Relaxed surfaces of Tl2Si2GaBGe2O12 (I41)

Miller indices refer to the conventional cell with roughly a = 13.0 Å, c = 13.8 Å. A slab's termination, or an adsorbate's site, needn't be the most stable one. Unless it was free, the lattice is the bulk crystal's, which may come from another functional.

A (100) slab (8 B, 8 Ga, 16 Ge, 96 O, 16 Si and 16 Tl atoms), relaxed in r2SCAN with the first 74 atoms held:
160
Lattice="12.9588 0 0 0 13.7605 0 0 0 27.881" pbc="T T F"
O 11.413 0.213 11.54
Si 1.715 0.511 11.457
Si 8.442 9.621 11.517
O 4.795 9.828 11.497
O 3.256 0.258 11.739
O 1.275 2.041 11.669
O 8.524 5.747 11.702
O 8.176 8.062 11.817
O 9.906 10.149 11.898
Ge 1.367 6.357 12.041
O 5.511 12.361 11.976
Ge 5.139 2.917 12.067
Tl 1.532 10.319 12.121
Tl 8.228 13.631 12.058
Tl 5.06 6.879 12.233
O 7.319 10.533 12.247
Ge 8.039 4.179 12.275
Ge 11.385 7.619 12.261
O 5.843 1.372 12.412
Tl 11.602 3.31 12.45
O 6.273 4.221 12.421
Si 5.723 10.831 12.416
O 11.842 11.502 12.398
O 0.796 13.268 12.385
Ga 2.099 3.432 12.497
O 12.649 6.431 12.615
B 8.61 6.911 12.621
O 11.957 9.187 12.745
Si 12.142 13.061 12.663
B 11.038 10.351 12.831
Ga 4.683 13.752 12.8
O 3.794 3.251 13.111
O 9.98 7.088 13.135
O 2.41 6.691 13.386
O 8.913 3.648 13.679
O 7.677 6.708 13.753
O 1.038 3.698 13.924
O 5.441 10.578 13.957
O 11.761 13.589 14.128
O 10.525 10.528 14.202
O 4.069 13.571 14.495
O 9.458 0.208 14.746
O 2.685 10.131 14.77
O 7.481 2.307 15.136
B 8.4 3.471 15.05
Ga 1.797 6.872 15.081
Si 7.296 6.18 15.218
B 10.829 0.031 15.26
O 6.789 13.311 15.266
Tl 7.837 10.191 15.431
Ga 4.38 10.312 15.384
Si 0.756 3.951 15.465
O 7.596 4.622 15.484
O 5.683 6.388 15.496
O 0.636 8.253 15.469
O 0.206 11.102 15.46
Ge 8.053 0.739 15.62
O 12.119 3.653 15.634
Ge 11.399 11.059 15.606
Tl 1.42 13.759 15.648
Tl 4.947 3.439 15.76
Tl 11.21 6.751 15.823
Ge 1.34 9.797 15.814
Ge 5.113 13.237 15.84
O 0.968 5.481 15.905
O 9.532 3.268 15.983
O 11.262 1.182 16.064
O 3.223 7.138 16.142
O 5.204 8.921 16.212
O 10.915 12.627 16.179
O 8.026 7.093 16.341
Si 10.996 2.74 16.364
O 1.684 2.948 16.384
Si 4.764 7.391 16.424
O 7.925 11.784 7.862
O 10.139 6.539 8.099
O 1.68 11.772 8.054
O 4.915 5.837 8.204
O 9.281 3.187 8.32
O 1.289 9.313 8.428
O 0.088 6.724 8.586
O 2.744 6.733 8.552
O 7.23 1.293 8.827
Tl 1.512 4.299 8.845
Ga 8.121 13.436 8.779
Tl 7.928 6.957 8.857
B 1.825 10.552 8.938
O 6.868 4.243 9.122
B 4.08 6.706 9.1
Ge 1.433 7.727 9.111
O 5.787 10.394 9.08
O 12.206 13.016 9.082
Ga 10.795 3.332 9.199
Ge 11.4 6.424 9.198
Si 7.274 11.074 9.189
Si 0.796 12.515 9.21
Ge 7.894 2.824 9.316
Tl 11.161 10.141 9.283
Tl 4.526 13.286 9.401
O 9.748 0.031 9.49
O 11.719 1.85 9.534
Ge 5.185 4.623 9.472
O 4.571 8.052 9.47
O 3.174 10.407 9.499
O 11.671 4.751 9.809
Si 4.549 9.621 9.85
O 1.539 0.027 9.892
Si 11.258 0.336 9.894
O 8.245 9.933 9.896
O 0.818 11.086 10.015
O 7.193 12.444 10.08
O 4.711 3.108 10.315
O 4.16 5.797 10.35
O 11.189 7.626 10.5
O 1.517 7.71 10.891
O 8.486 2.963 11.009
O 1.637 4.8 11.332
O 4.842 11.68 16.549
O 10.952 9.843 16.872
O 4.962 0.83 16.99
O 8.249 0.746 17.381
O 2.319 12.677 17.531
O 1.768 9.988 17.566
O 12.245 5.564 17.801
O 5.661 4.206 17.866
Si 1.931 2.741 18.031
O 11.193 3.053 17.985
O 4.94 6.908 17.989
Si 8.18 7.216 17.987
O 7.767 11.631 18.072
O 7.719 8.73 18.347
O 1.909 1.172 18.411
O 3.305 3.527 18.382
O 9.691 6.911 18.391
Ge 1.295 11.504 18.409
Tl 1.953 6.406 18.48
Tl 8.277 3.261 18.598
Ge 11.544 9.705 18.565
Si 12.164 4.193 18.692
Si 5.683 5.634 18.671
Ga 8.643 10.213 18.682
Ge 8.038 13.304 18.683
Ge 5.047 0.847 18.77
O 0.692 3.514 18.801
O 7.232 6.135 18.799
O 12.571 11.123 18.759
B 2.4 13.586 18.781
B 4.654 3.672 18.943
Tl 11.51 0.077 19.024
Tl 4.967 11.179 19.036
Ga 11.317 6.555 19.102
O 12.208 8.173 19.054
O 3.735 13.614 19.329
O 6.392 13.604 19.295
O 5.191 2.433 19.453
O 10.158 10.068 19.561
O 1.564 12.717 19.677
O 4.799 4.892 19.827
O 9.299 13.419 19.783
O 11.513 4.904 20.019

A (101) slab (8 B, 8 Ga, 16 Ge, 96 O, 16 Si and 16 Tl atoms), relaxed in r2SCAN with the first 87 atoms held:
160
Lattice="11.4588 0 0 4.1312 10.6882 0 0 0 33.108" pbc="T T F"
O 4.001 9.385 11.444
O 10.785 6.428 11.528
O 4.105 6.969 11.487
Ga 12.457 2.863 11.557
Tl 8.863 0.078 11.765
Tl 3.496 0.276 12.014
O 5.534 4.812 12.004
Si 6.352 3.439 12.332
B 3.87 8.181 12.305
O 12.091 4.342 12.512
O 9.515 8.398 12.626
O 1.045 1.488 12.786
O 13.938 8.202 12.778
Si 11.227 5.617 12.891
O 5.305 2.463 13.06
O 7.535 3.907 13.28
O 4.829 8.216 13.424
O 9.822 2.134 13.565
O 9.94 5.269 13.786
O 12.213 6.498 13.848
Tl 3.053 4.213 13.99
Si 12.983 7.911 14.04
Si 10.142 9.033 13.992
O 11.789 9.048 13.98
O 9.583 10.517 14.024
Ge 11.373 1.566 14.096
Ga 9.102 3.695 14.136
Tl 7.247 6.614 14.088
Ga 5.404 1.527 14.614
O 15.162 10.645 14.733
Ge 4.811 9.263 14.811
O 6.439 9.95 14.917
O 9.593 8.122 15.195
O 3.7 1.765 15.278
O 11.952 2.659 15.367
O 13.71 7.947 15.468
O 6.818 1.753 15.724
O 8.71 3.896 15.927
Ge 2.976 0.415 16.086
O 5.873 4.401 16.107
O 3.675 6.131 16.179
O 4.467 8.44 16.302
B 3.297 7.533 16.431
Ge 7.19 3.272 16.474
Tl 10.76 5.731 16.634
Tl 12.987 10.625 16.692
Ga 8.759 8.551 16.752
O 7.494 7.213 16.854
Ge 12.154 2.368 17.102
O 8.257 10.261 17.074
O 1.751 0.95 17.238
Ge 4.645 5.092 17.179
O 10.615 1.9 17.76
O 12.773 3.852 17.761
O 14.274 7.729 17.806
O 3.753 3.787 17.902
O 10.007 8.119 17.973
O 7.247 2.883 18.194
Ge 7.159 6.565 18.425
O 5.535 5.88 18.494
B 2.486 4.033 18.637
O 8.387 5.375 18.894
Tl 4.867 9.471 18.923
Tl 4.859 1.474 19.132
Si 13.658 6.984 19.093
B 10.387 1.848 19.227
O 2.495 5.411 19.177
O 12.062 7.252 19.187
O 11.483 9.914 19.249
Si 10.885 8.379 19.268
O 9.486 0.705 19.431
Ge 8.189 3.706 19.45
O 7.13 7.81 19.633
O 2.494 3.064 19.742
O 9.796 3.105 19.723
O 11.676 1.601 19.913
Si 8.231 0.166 20.281
O 14.288 7.754 20.409
Si 1.578 2.072 20.617
O 10.096 8.095 20.638
O 7.301 1.305 20.921
O 7.197 3.72 20.878
O 2.523 0.764 20.962
Ga 8.326 7.886 20.991
Tl 4.732 5.102 21.199
Tl 10.823 5.3 21.448
O 12.862 9.836 21.438
Tl 10.424 5.39 6.195
O 11.338 2.422 7.44
Tl 3.585 6.033 7.427
Ge 8.209 0.752 7.64
O 12.424 5.397 7.625
O 10.16 7.119 7.747
Tl 3.005 0.316 7.826
O 7.287 7.344 8.067
O 7.064 2.029 8.332
Ga 12.36 3.73 8.254
O 2.604 3.11 8.445
O 11.506 9.935 8.399
Tl 12.386 7.72 8.632
Ge 8.879 7.853 8.612
O 3.322 8.283 8.686
O 9.132 9.591 8.81
Ge 10.961 1.521 8.895
B 6.408 7.391 9.144
O 0.615 0.181 9.183
O 9.383 0.933 9.199
B 10.479 9.893 9.422
O 4.77 2.364 9.522
O 6.005 8.633 9.539
Si 6.314 1.905 9.734
O 5.982 6.232 9.72
Ge 4.337 9.206 9.745
Si 3.492 3.294 9.774
O 11.548 2.899 9.942
O 3.868 4.877 9.92
O 6.261 0.373 10.255
O 8.676 7.358 10.32
O 10.888 8.745 10.336
Si 4.894 5.764 10.849
O 6.923 2.806 10.944
O 2.767 2.819 11.126
Si 9.951 7.755 11.221
B 7 2.485 21.708
Si 13.544 8.404 21.754
O 1.185 2.817 22.015
O 7.69 9.219 22.015
O 5.562 2.506 22.062
O 12.528 7.327 22.337
Si 7.029 10.629 22.324
O 8.368 6.53 22.446
O 5.558 7.27 22.727
O 7.897 2.496 22.858
O 14.597 8.745 22.996
O 5.593 10.432 23.056
O 3.895 0.808 23.237
Si 4.605 2.252 23.346
O 3.425 3.391 23.316
Si 1.782 3.375 23.457
Ge 6.832 6.444 23.484
Ga 4.999 8.821 23.474
O 12.67 4.873 23.568
O 6.424 4.784 23.743
Ga 12.437 6.586 24.017
Ge 7.72 3.618 24.149
Tl 10.85 1.339 24.169
Ge 9.26 6.323 24.191
O 9.23 4.573 24.289
O 10.723 7.052 24.517
O 1.272 2.427 24.643
O 5.429 2.366 24.712
O 7.772 6.992 24.884
Ge 14.258 8.816 24.963
O 4.512 8.705 25.219
O 13.384 7.39 25.321
O 13.585 10.36 25.324
B 6.379 1.94 25.637
O 7.544 2.747 25.649
O 6.206 0.903 26.428
Tl 11.999 10.329 27.2
